Relaxed structures from a DFT study of an O vacancy near the interface of SiO2 on Si0.5Ge0.5(001) strained to Si

They can include metastable forms and reference structures, such as a clean host or a free molecule. Learned potentials proposed many of the starting structures, and made any amorphous part.

A reaction's end (Ge44H7O68Si89, charge +1), relaxed in r2SCAN:
208
Lattice="10.8886 0 0 0 10.8886 0 0.5626 0.159 30.5215" pbc="T T T"
O 2.862 8.158 0.136
O 8.377 2.667 0.253
Si 4.396 4.143 0.63
Si 1.69 7.083 0.583
Si 3.933 9.32 0.622
Si 1.315 1.237 0.705
Si 9.136 9.1 0.743
Si 7.283 1.54 0.761
Si 9.446 3.782 0.836
Si 7.498 7.346 0.756
Si 2.798 5.394 1.865
Ge 5.62 8.229 1.938
Ge 5.72 2.797 2.047
Si 8.31 5.495 1.993
Ge 0.137 8.23 1.96
Si 2.811 10.877 2
Si 8.279 10.819 2.114
Ge 0.106 2.635 2.172
Ge 4.204 6.764 3.3
Ge 4.217 1.388 3.355
Si 1.532 4.083 3.392
Ge 9.711 6.791 3.424
Si 1.488 9.552 3.425
Si 7.02 4.159 3.469
Si 6.877 9.553 3.48
Ge 9.62 1.265 3.553
Si 2.876 8.176 4.736
Si 2.889 2.766 4.784
Ge 0.17 5.397 4.846
Ge 5.555 5.435 4.826
Si 8.306 8.193 4.789
Si 8.322 2.764 4.85
Ge 0.145 10.81 4.924
Ge 5.53 10.899 4.865
Ge 1.549 1.384 6.218
Ge 6.962 1.395 6.241
Si 4.193 4.086 6.232
Ge 1.567 6.817 6.207
Ge 6.974 6.825 6.216
Si 4.154 9.512 6.213
Si 9.663 4.069 6.253
Si 9.611 9.487 6.267
Ge 5.585 2.776 7.65
Si 2.867 5.424 7.636
Si 8.3 5.411 7.614
Ge 0.15 8.172 7.634
Ge 5.579 8.217 7.625
Si 2.839 10.856 7.621
Si 8.288 10.868 7.638
Ge 0.161 2.746 7.658
Ge 4.18 1.362 9.008
Si 1.546 4.084 9.048
Ge 4.203 6.814 9.049
Ge 9.648 6.772 9.024
Si 1.509 9.532 9.039
Si 6.949 9.552 9.048
Ge 9.633 1.354 9.057
Si 6.983 4.099 9.052
Si 2.885 2.746 10.439
Ge 11.031 5.388 10.447
Si 2.857 8.216 10.442
Si 8.302 8.176 10.39
Ge 5.553 10.899 10.441
Si 8.305 2.759 10.464
Ge 5.601 5.424 10.461
Ge 11.021 10.846 10.468
Ge 1.559 1.358 11.847
Ge 1.538 6.791 11.833
Si 9.594 9.492 11.813
Si 4.171 9.579 11.849
Ge 6.916 1.407 11.87
Si 4.221 4.076 11.854
Si 9.661 4.071 11.875
Ge 7.003 6.822 11.859
Si 2.907 5.417 13.237
Ge 10.964 8.13 13.203
Ge 5.595 8.262 13.194
Si 8.219 10.813 13.177
Ge 11.059 2.722 13.253
Si 8.336 5.42 13.276
Si 2.866 10.89 13.319
Ge 5.557 2.803 13.366
Ge 9.602 1.254 14.51
Si 1.582 4.083 14.626
Ge 4.262 6.857 14.601
Si 1.452 9.458 14.559
Si 7.022 4.141 14.736
Ge 9.624 6.806 14.74
Si 6.914 9.551 14.679
Ge 4.183 1.393 14.819
Si 10.95 10.748 15.874
Si 8.365 2.656 15.98
Si 2.831 8.19 15.961
Ge 11.081 5.357 16.056
Ge 5.87 5.791 16.098
Si 8.277 8.259 16.088
Si 2.974 2.974 16.197
Ge 5.62 10.895 16.195
O 1.094 0.931 16.574
Si 4.378 4.483 17.217
Si 10.058 3.608 17.272
Si 1.73 6.632 17.3
Si 3.981 9.614 17.383
Si 9.468 9.762 17.381
Si 7.327 1.157 17.451
H 3.029 5.608 17.628
Si 0.799 2.02 17.742
O 2.281 2.715 17.715
Ge 6.975 7.212 17.805
O 8.429 10.923 17.939
H 3.043 10.55 18.064
O 5.023 3.943 18.596
H 9.644 4.033 18.618
O 1.147 7.156 18.723
O 10.054 8.938 18.677
O 6.825 2.006 18.754
Si 5.342 8.562 18.909
O 11.236 1.199 19.055
Si 6.335 3.403 19.404
O 7.54 4.492 19.417
O 9.62 6.407 19.476
Si 10.67 7.653 19.462
Si 8.035 6.032 19.679
O 5.951 9.849 19.739
O 4.743 7.522 20.035
Si 10.941 1.23 20.648
O 5.826 3.146 20.89
O 11.094 8.132 20.939
O 9.349 1.163 20.995
O 0.677 2.61 21.173
Si 5.657 10.41 21.243
O 4.675 0.799 21.284
O 7.774 6.33 21.259
O 0.729 10.773 21.26
O 3.257 2.963 21.529
Si 4.566 7.665 21.655
Si 4.718 2.349 21.759
O 1.601 4.97 21.91
Si 10.964 9.431 21.904
O 7.06 10.881 21.856
O 3.045 7.264 22.006
Si 8.618 0.237 22.127
Si 1.783 3.351 22.084
O 4.938 9.197 22.05
O 9.377 9.694 22.127
O 5.537 6.667 22.457
Si 7.032 6.109 22.697
Si 2.342 6.068 22.845
O 7.007 4.547 23.137
O 5.231 2.524 23.282
O 0.807 9.152 23.303
O 8.771 0.947 23.558
O 1.511 2.827 23.582
O 3.494 5.239 23.622
O 7.708 6.968 23.886
O 1.355 6.683 23.954
Si 6.231 3.498 24.115
H 1.96 3.229 24.335
Si 0.675 8.051 24.481
O 10.025 7.734 24.76
O 7.241 2.558 24.948
Si 8.119 1.199 25.011
O 5.366 4.364 25.173
Si 3.939 5.112 25.164
Si 8.59 7.213 25.225
O 7.207 10.797 25.421
O 2.768 4.193 25.814
O 4.054 6.57 25.835
O 1.363 8.601 25.813
O 9.346 1.426 26.034
O 8.726 5.804 26.027
O 7.969 8.363 26.189
O 5.449 8.83 26.2
Si 6.893 9.553 26.424
H 2.825 10.596 26.356
O 0.782 2.679 26.666
Si 4.561 7.666 26.919
Si 2.156 9.434 26.951
Si 2.058 3.558 27.123
Si 10.18 2.23 27.155
O 9.38 3.606 27.494
Si 8.988 5.184 27.503
O 3.272 8.406 27.565
O 3.147 2.615 27.849
O 5.303 4.171 27.924
O 6.926 10.174 27.926
O 5.44 6.85 28.019
O 1.651 4.777 28.091
O 1.113 9.954 28.076
O 5.416 1.468 28.25
O 10.208 6.034 28.185
O 10.372 1.189 28.389
O 7.626 5.353 28.351
Si 4.597 2.832 28.525
Si 6.04 5.461 28.602
Si 6.176 0.239 28.996
Si 0.602 5.537 29.052
Si 11.031 10.762 29.086
O 9.914 9.744 29.688
O 1.416 6.732 29.778
H 7.757 7.277 29.848
O 5.104 10.226 29.817
O 7.263 0.913 29.978
O 4.446 3.13 30.113
O 10.923 4.475 30.121
H 2.444 2.287 30.215
O 5.759 5.396 30.206
O 0.951 0.321 30.41

A reaction's end (Ge44H7O68Si89, charge +1), relaxed in r2SCAN:
208
Lattice="10.8886 0 0 0 10.8886 0 0.5626 0.159 30.5215" pbc="T T T"
O 2.864 8.156 0.136
O 8.379 2.666 0.251
Si 4.397 4.139 0.631
Si 1.692 7.08 0.583
Si 3.935 9.317 0.626
Si 1.32 1.235 0.705
Si 9.14 9.101 0.748
Si 7.284 1.539 0.758
Si 9.449 3.782 0.833
Si 7.502 7.347 0.761
Si 2.801 5.392 1.867
Ge 5.623 8.229 1.942
Ge 5.725 2.797 2.049
Si 8.316 5.495 1.996
Ge 0.142 8.23 1.963
Si 2.813 10.877 2.005
Si 8.281 10.821 2.116
Ge 0.109 2.633 2.171
Ge 4.207 6.765 3.303
Ge 4.221 1.39 3.359
Si 1.535 4.083 3.394
Ge 9.716 6.793 3.429
Si 1.492 9.553 3.432
Si 7.023 4.16 3.473
Si 6.881 9.555 3.483
Ge 9.622 1.268 3.556
Si 2.882 8.177 4.743
Si 2.893 2.77 4.789
Ge 5.559 5.439 4.831
Si 8.312 8.197 4.794
Si 8.328 2.768 4.856
Ge 0.176 5.399 4.851
Ge 0.148 10.814 4.928
Ge 5.536 10.902 4.87
Ge 1.554 1.388 6.224
Ge 6.969 1.398 6.247
Si 4.197 4.093 6.24
Ge 1.576 6.818 6.215
Ge 6.979 6.83 6.221
Si 4.161 9.515 6.218
Si 9.67 4.073 6.259
Si 9.616 9.492 6.274
Si 8.307 5.418 7.619
Ge 0.158 8.177 7.638
Ge 5.587 8.224 7.634
Si 2.846 10.86 7.626
Si 8.296 10.874 7.649
Ge 0.171 2.754 7.667
Ge 5.593 2.783 7.654
Si 2.875 5.431 7.652
Ge 4.187 1.369 9.01
Ge 9.657 6.779 9.03
Si 1.519 9.534 9.046
Ge 9.645 1.362 9.066
Si 1.552 4.091 9.067
Si 6.99 4.107 9.057
Ge 4.215 6.824 9.064
Si 6.957 9.557 9.06
Si 8.315 8.181 10.4
Ge 5.557 10.909 10.447
Si 2.9 2.751 10.451
Si 8.317 2.776 10.468
Ge 5.616 5.433 10.474
Ge 11.036 5.402 10.463
Si 2.866 8.226 10.458
Ge 11.033 10.849 10.473
Si 9.61 9.497 11.823
Ge 1.575 1.354 11.854
Ge 6.929 1.421 11.864
Si 4.232 4.087 11.867
Si 9.66 4.091 11.893
Ge 1.546 6.801 11.854
Ge 7.026 6.822 11.874
Si 4.179 9.597 11.865
Ge 11.067 2.724 13.239
Ge 10.981 8.15 13.229
Ge 5.607 8.267 13.185
Si 8.229 10.827 13.168
Si 2.921 5.427 13.255
Si 8.349 5.435 13.325
Ge 5.597 2.83 13.367
Si 2.87 10.899 13.352
Ge 9.614 1.266 14.5
Si 1.562 4.083 14.629
Ge 4.284 6.877 14.602
Si 1.478 9.45 14.612
Si 6.928 9.559 14.659
Ge 4.229 1.415 14.82
Si 7.024 4.162 14.788
Ge 9.664 6.817 14.782
Si 10.959 10.777 15.872
Si 8.399 2.663 15.988
Si 2.829 8.134 16.005
Si 3.102 3.103 16.128
Ge 11.175 5.412 16.104
Ge 5.806 5.764 16.143
Si 8.294 8.294 16.082
Ge 5.643 10.89 16.184
O 1.087 1.011 16.559
Si 10.072 3.677 17.283
Si 7.319 1.18 17.438
Si 4.073 4.839 17.372
Si 1.989 6.447 17.425
Si 3.988 9.617 17.362
Si 9.478 9.794 17.395
Si 0.715 2.011 17.763
O 2.347 2.569 17.825
Ge 6.963 7.25 17.765
H 3.048 10.568 18.024
O 8.431 10.957 17.979
O 6.663 2.1 18.627
H 2.807 2.889 18.619
H 9.639 4.026 18.648
O 10.137 8.913 18.622
O 4.787 4.06 18.672
O 1.216 7.043 18.76
Si 5.349 8.586 18.897
O 11.19 1.172 19.064
Si 6.189 3.491 19.323
O 7.42 4.555 19.309
O 9.609 6.4 19.417
Si 10.72 7.602 19.409
Si 8.01 6.063 19.621
O 5.971 9.855 19.751
O 4.744 7.534 20.015
Si 10.903 1.205 20.666
O 5.802 3.157 20.837
O 11.089 8.098 20.903
O 9.317 1.149 21.014
O 0.663 2.588 21.163
O 7.778 6.31 21.219
Si 5.643 10.408 21.246
O 4.665 0.803 21.257
O 0.699 10.747 21.252
O 3.233 2.95 21.421
Si 4.56 7.663 21.633
Si 4.705 2.358 21.71
O 1.59 4.944 21.917
Si 10.937 9.387 21.87
O 7.031 10.879 21.901
O 3.043 7.236 21.982
O 4.902 9.2 22.04
Si 8.6 0.198 22.137
Si 1.783 3.327 22.066
O 9.346 9.65 22.08
O 5.547 6.677 22.434
Si 7.038 6.104 22.66
Si 2.343 6.052 22.837
O 6.996 4.542 23.102
O 5.185 2.553 23.238
O 0.777 9.122 23.273
O 8.804 0.876 23.577
O 1.582 2.765 23.556
O 3.498 5.223 23.608
O 1.361 6.671 23.948
O 7.725 6.948 23.857
Si 6.217 3.493 24.076
H 2.001 3.188 24.315
Si 0.671 8.039 24.467
O 10.028 7.715 24.768
O 7.228 2.529 24.876
Si 8.113 1.179 25.004
O 5.369 4.349 25.157
Si 3.942 5.097 25.154
Si 8.585 7.198 25.211
O 7.191 10.791 25.427
O 2.768 4.177 25.802
O 4.056 6.555 25.824
O 1.37 8.616 25.782
O 9.323 1.439 26.038
O 8.717 5.793 26.022
O 7.953 8.35 26.167
O 5.436 8.822 26.202
Si 6.882 9.541 26.424
H 2.836 10.593 26.369
O 0.776 2.676 26.659
Si 4.551 7.652 26.914
Si 2.152 9.429 26.942
Si 2.054 3.554 27.116
Si 10.173 2.231 27.155
O 9.38 3.608 27.5
Si 8.986 5.185 27.502
O 3.255 8.384 27.554
O 3.143 2.615 27.849
O 5.306 4.162 27.919
O 6.922 10.161 27.926
O 5.429 6.84 28.015
O 1.646 4.778 28.077
O 1.099 9.942 28.061
O 5.412 1.459 28.246
O 10.207 6.037 28.18
O 7.624 5.356 28.35
O 10.371 1.183 28.382
Si 4.596 2.825 28.523
Si 6.037 5.455 28.601
Si 6.175 0.232 28.996
Si 0.602 5.537 29.047
Si 11.033 10.758 29.081
O 9.917 9.745 29.692
O 1.42 6.727 29.776
O 5.104 10.223 29.82
H 7.762 7.276 29.852
O 7.264 0.912 29.973
O 4.452 3.125 30.111
O 10.922 4.473 30.114
H 2.45 2.294 30.225
O 5.758 5.391 30.204
O 0.968 0.32 30.393

A reaction's end (Ge44H7O68Si89, charge +1), relaxed in HSE06:
208
Lattice="10.8886 0 0 0 10.8886 0 0.5626 0.159 30.5215" pbc="T T T"
O 2.873 8.152 0.154
O 8.377 2.67 0.274
Si 4.405 4.153 0.632
Si 1.701 7.079 0.596
Si 3.941 9.314 0.638
Si 1.324 1.224 0.71
Si 7.285 1.541 0.771
Si 7.513 7.346 0.777
Si 9.148 9.104 0.753
Si 9.447 3.781 0.853
Si 2.812 5.398 1.876
Si 8.314 5.493 2.012
Ge 0.144 8.227 1.969
Ge 5.629 8.225 1.951
Si 2.807 10.863 2.014
Ge 5.719 2.796 2.053
Si 8.282 10.819 2.121
Ge 0.117 2.628 2.176
Ge 4.21 6.765 3.313
Ge 4.214 1.385 3.359
Si 1.542 4.082 3.394
Ge 9.716 6.791 3.434
Si 1.491 9.545 3.44
Si 7.02 4.157 3.478
Si 6.884 9.552 3.487
Ge 9.624 1.264 3.559
Si 2.88 8.173 4.747
Si 2.891 2.766 4.788
Ge 0.177 5.392 4.849
Ge 5.556 5.433 4.835
Si 8.309 8.194 4.794
Si 8.324 2.764 4.853
Ge 0.145 10.806 4.931
Ge 5.531 10.898 4.867
Ge 1.551 1.383 6.221
Ge 6.964 1.393 6.243
Si 4.192 4.085 6.237
Ge 1.572 6.812 6.213
Ge 6.977 6.825 6.22
Si 4.155 9.512 6.217
Si 9.665 4.068 6.253
Si 9.609 9.486 6.273
Ge 5.586 2.775 7.649
Si 2.869 5.42 7.641
Si 8.302 5.408 7.613
Ge 0.151 8.169 7.633
Ge 5.579 8.217 7.627
Si 2.84 10.853 7.622
Si 8.288 10.866 7.64
Ge 0.16 2.744 7.659
Ge 4.181 1.36 9.007
Si 1.546 4.082 9.049
Ge 9.648 6.77 9.023
Si 1.51 9.53 9.037
Si 6.949 9.551 9.049
Ge 9.631 1.353 9.058
Si 6.985 4.097 9.05
Ge 4.203 6.814 9.05
Si 2.885 2.744 10.435
Ge 11.031 5.388 10.445
Si 2.854 8.216 10.44
Si 8.3 8.174 10.386
Ge 5.553 10.898 10.44
Si 8.301 2.759 10.463
Ge 5.602 5.422 10.457
Ge 11.021 10.843 10.463
Ge 1.559 1.353 11.841
Si 4.219 4.073 11.847
Ge 1.536 6.792 11.833
Si 9.591 9.49 11.808
Si 4.166 9.579 11.844
Ge 6.914 1.407 11.871
Si 9.657 4.071 11.869
Ge 7.002 6.82 11.855
Ge 11.055 2.72 13.239
Si 2.908 5.414 13.226
Ge 10.96 8.133 13.201
Ge 5.588 8.26 13.184
Si 8.219 10.807 13.171
Si 8.333 5.417 13.27
Si 2.863 10.886 13.314
Ge 5.549 2.801 13.362
Ge 9.604 1.252 14.5
Si 1.579 4.08 14.607
Ge 4.257 6.856 14.593
Si 1.452 9.46 14.559
Si 7.016 4.142 14.727
Ge 9.616 6.805 14.732
Si 6.908 9.548 14.667
Ge 4.176 1.387 14.816
Si 10.947 10.75 15.869
Si 8.36 2.653 15.959
Ge 11.08 5.354 16.03
Si 2.831 8.188 15.955
Ge 5.872 5.801 16.086
Si 8.261 8.254 16.078
Si 2.954 2.969 16.182
Ge 5.619 10.888 16.186
O 1.081 0.922 16.592
Si 10.049 3.611 17.244
Si 4.376 4.474 17.188
Si 1.729 6.621 17.285
Si 7.326 1.157 17.433
Si 3.983 9.608 17.378
Si 9.457 9.757 17.359
H 3.014 5.608 17.62
Si 0.786 2.031 17.739
O 2.264 2.726 17.697
Ge 6.969 7.21 17.808
O 8.428 10.924 17.915
H 3.046 10.547 18.051
O 5.024 3.942 18.564
H 9.622 4.056 18.579
O 10.048 8.921 18.64
O 6.824 2.014 18.728
O 1.133 7.138 18.701
Si 5.335 8.56 18.913
O 11.224 1.242 19.067
Si 6.326 3.402 19.386
O 7.529 4.491 19.415
Si 10.665 7.65 19.441
O 9.612 6.408 19.477
Si 8.032 6.026 19.682
O 5.938 9.847 19.741
O 4.74 7.524 20.039
Si 10.929 1.248 20.657
O 5.797 3.139 20.861
O 11.095 8.151 20.905
O 9.34 1.171 21.007
O 0.657 2.619 21.203
Si 5.651 10.406 21.243
O 0.72 10.785 21.247
O 4.671 0.793 21.285
O 7.774 6.319 21.259
O 3.24 2.948 21.533
Si 4.706 2.343 21.748
Si 4.569 7.666 21.657
O 7.058 10.87 21.849
O 1.603 4.966 21.933
Si 10.962 9.439 21.88
O 3.051 7.255 22.007
Si 8.613 0.231 22.124
Si 1.776 3.348 22.104
O 4.931 9.197 22.051
O 9.377 9.694 22.106
O 5.549 6.68 22.46
Si 7.037 6.109 22.7
Si 2.344 6.072 22.854
O 6.994 4.549 23.138
O 5.229 2.525 23.262
O 0.805 9.155 23.275
O 8.762 0.922 23.562
O 1.517 2.822 23.599
O 3.492 5.249 23.634
O 7.724 6.956 23.889
O 1.356 6.7 23.953
Si 6.221 3.492 24.106
H 1.953 3.231 24.352
Si 0.676 8.071 24.465
O 10.028 7.759 24.752
O 7.233 2.55 24.928
Si 8.116 1.198 25.01
O 5.351 4.34 25.17
Si 3.939 5.11 25.172
Si 8.603 7.223 25.224
O 7.209 10.805 25.444
O 2.759 4.207 25.826
O 4.078 6.564 25.837
O 1.366 8.639 25.786
O 9.347 1.45 26.02
O 8.76 5.824 26.033
O 7.971 8.37 26.182
O 5.456 8.828 26.219
Si 6.896 9.556 26.437
H 2.836 10.611 26.374
O 0.789 2.678 26.677
Si 4.563 7.662 26.924
Si 2.156 9.443 26.944
Si 2.059 3.561 27.132
Si 10.181 2.235 27.151
O 9.39 3.615 27.493
Si 9.003 5.193 27.505
O 3.262 8.399 27.546
O 3.159 2.627 27.85
O 5.328 4.164 27.931
O 6.921 10.175 27.939
O 5.428 6.843 28.03
O 1.646 4.766 28.109
O 1.107 9.949 28.068
O 10.217 6.033 28.203
O 5.411 1.466 28.276
O 7.633 5.371 28.337
O 10.364 1.177 28.37
Si 4.604 2.839 28.534
Si 6.05 5.461 28.605
Si 6.177 0.239 29.014
Si 0.606 5.532 29.07
Si 11.032 10.761 29.078
O 9.925 9.746 29.7
O 1.432 6.717 29.796
O 5.115 10.227 29.842
H 7.779 7.264 29.871
O 7.265 0.916 29.989
O 4.438 3.154 30.114
O 10.919 4.485 30.143
H 2.492 2.27 30.244
O 5.78 5.393 30.208
O 0.959 0.335 30.389

A reaction's end (Ge44H7O68Si89, charge +1), relaxed in HSE06:
208
Lattice="10.8886 0 0 0 10.8886 0 0.5626 0.159 30.5215" pbc="T T T"
O 2.873 8.149 0.153
O 8.377 2.667 0.272
Si 4.406 4.149 0.633
Si 1.701 7.075 0.595
Si 3.941 9.31 0.641
Si 1.329 1.22 0.711
Si 7.286 1.537 0.769
Si 9.448 3.779 0.85
Si 7.516 7.344 0.781
Si 9.151 9.103 0.758
Si 2.814 5.396 1.878
Si 8.319 5.49 2.015
Ge 0.148 8.225 1.972
Ge 5.631 8.224 1.954
Si 2.809 10.86 2.018
Ge 5.722 2.794 2.054
Si 8.284 10.818 2.123
Ge 0.118 2.626 2.173
Ge 4.212 6.765 3.316
Ge 4.217 1.385 3.363
Si 1.544 4.08 3.396
Ge 9.72 6.791 3.439
Si 1.494 9.543 3.446
Si 7.022 4.157 3.482
Si 6.887 9.553 3.49
Ge 9.626 1.266 3.561
Si 2.895 2.768 4.793
Ge 5.56 5.436 4.839
Si 2.886 8.173 4.753
Si 8.314 8.197 4.798
Si 8.329 2.766 4.859
Ge 0.183 5.393 4.853
Ge 0.148 10.81 4.935
Ge 5.537 10.9 4.872
Ge 1.555 1.386 6.227
Ge 6.971 1.395 6.249
Si 4.196 4.09 6.244
Ge 1.579 6.812 6.221
Ge 6.981 6.829 6.225
Si 4.162 9.514 6.222
Si 9.67 4.071 6.26
Si 9.613 9.49 6.279
Si 8.309 5.415 7.618
Ge 0.158 8.173 7.637
Ge 5.588 8.223 7.635
Si 2.846 10.857 7.627
Ge 0.17 2.752 7.667
Ge 5.594 2.781 7.653
Si 2.877 5.426 7.656
Si 8.295 10.871 7.651
Ge 4.187 1.368 9.008
Ge 9.656 6.777 9.029
Si 1.519 9.531 9.043
Ge 9.642 1.362 9.066
Si 1.551 4.088 9.067
Si 6.991 4.105 9.054
Ge 4.214 6.824 9.065
Si 6.957 9.556 9.062
Si 2.898 2.748 10.447
Si 8.313 8.179 10.397
Ge 5.556 10.908 10.446
Si 8.314 2.775 10.465
Ge 5.617 5.431 10.469
Ge 11.035 5.401 10.461
Si 2.862 8.226 10.456
Ge 11.032 10.846 10.468
Ge 1.575 1.35 11.848
Si 9.607 9.495 11.817
Ge 6.927 1.421 11.864
Si 4.229 4.085 11.858
Si 9.654 4.091 11.887
Ge 1.544 6.801 11.852
Ge 7.024 6.82 11.87
Si 4.171 9.597 11.86
Ge 11.06 2.72 13.226
Si 2.921 5.423 13.246
Ge 10.976 8.152 13.225
Ge 5.599 8.264 13.175
Si 8.226 10.82 13.162
Si 8.345 5.432 13.318
Si 2.867 10.896 13.348
Ge 5.589 2.829 13.361
Ge 9.613 1.262 14.49
Si 1.555 4.081 14.61
Ge 4.278 6.874 14.595
Si 1.477 9.45 14.609
Si 6.92 9.556 14.647
Ge 4.221 1.413 14.814
Si 7.016 4.162 14.778
Ge 9.655 6.818 14.774
Si 10.953 10.774 15.866
Si 8.391 2.662 15.968
Si 2.826 8.131 15.997
Si 3.086 3.106 16.114
Ge 11.173 5.412 16.08
Ge 5.804 5.767 16.134
Si 8.276 8.29 16.072
Ge 5.638 10.885 16.174
O 1.074 0.995 16.575
Si 10.062 3.68 17.252
Si 7.315 1.182 17.421
Si 4.063 4.84 17.353
Si 1.985 6.44 17.408
Si 3.986 9.611 17.355
Si 9.464 9.789 17.372
Si 0.702 2.02 17.753
O 2.331 2.591 17.792
Ge 6.953 7.247 17.765
H 3.047 10.563 18.011
O 8.427 10.959 17.954
O 6.657 2.109 18.6
H 2.81 2.884 18.582
H 9.623 4.042 18.611
O 4.776 4.057 18.648
O 10.127 8.897 18.585
O 1.2 7.028 18.737
Si 5.338 8.585 18.9
O 11.19 1.222 19.078
Si 6.175 3.49 19.305
O 7.405 4.555 19.303
O 9.601 6.399 19.413
Si 10.711 7.599 19.386
Si 8.005 6.056 19.62
O 5.954 9.856 19.748
O 4.74 7.539 20.021
Si 10.899 1.226 20.676
O 5.778 3.149 20.813
O 11.088 8.116 20.868
O 9.315 1.164 21.025
O 0.653 2.598 21.197
O 7.781 6.295 21.217
Si 5.638 10.407 21.244
O 0.693 10.758 21.237
O 4.66 0.798 21.26
O 3.223 2.941 21.439
Si 4.567 7.666 21.638
Si 4.698 2.353 21.705
Si 10.933 9.395 21.844
O 1.596 4.945 21.94
O 7.032 10.877 21.882
O 3.055 7.231 21.989
O 4.903 9.203 22.042
Si 8.596 0.198 22.131
Si 1.782 3.329 22.09
O 9.345 9.655 22.054
O 5.565 6.694 22.436
Si 7.049 6.105 22.662
Si 2.348 6.059 22.849
O 6.987 4.547 23.108
O 5.195 2.55 23.223
O 0.768 9.125 23.245
O 8.791 0.853 23.58
O 1.587 2.77 23.58
O 3.499 5.235 23.625
O 1.364 6.691 23.948
O 7.752 6.941 23.853
Si 6.214 3.489 24.071
H 1.993 3.201 24.337
Si 0.675 8.061 24.454
O 10.038 7.737 24.777
O 7.228 2.525 24.863
Si 8.111 1.178 25.003
O 5.357 4.324 25.157
Si 3.944 5.093 25.165
Si 8.598 7.208 25.211
O 7.189 10.801 25.448
O 1.385 8.66 25.75
O 2.761 4.188 25.814
O 4.079 6.546 25.833
O 9.327 1.454 26.024
O 8.74 5.812 26.028
O 7.952 8.36 26.155
O 5.44 8.82 26.219
Si 6.882 9.545 26.434
H 2.855 10.61 26.395
O 0.783 2.674 26.671
Si 4.554 7.648 26.922
Si 2.158 9.439 26.936
Si 2.057 3.554 27.127
Si 10.175 2.232 27.151
O 9.387 3.613 27.494
Si 8.998 5.191 27.503
O 3.247 8.377 27.54
O 3.156 2.624 27.85
O 5.328 4.157 27.928
O 6.915 10.162 27.937
O 5.423 6.835 28.028
O 1.643 4.765 28.097
O 1.093 9.936 28.05
O 10.217 6.032 28.191
O 5.41 1.459 28.273
O 7.632 5.368 28.341
O 10.363 1.172 28.365
Si 4.603 2.832 28.533
Si 6.048 5.455 28.605
Si 6.176 0.232 29.013
Si 0.604 5.53 29.063
Si 11.034 10.756 29.072
O 9.929 9.746 29.704
O 1.431 6.711 29.794
O 5.113 10.223 29.843
H 7.782 7.261 29.875
O 7.265 0.91 29.986
O 4.443 3.149 30.113
O 10.914 4.481 30.133
O 5.777 5.389 30.207
H 2.5 2.273 30.254
O 0.978 0.331 30.371
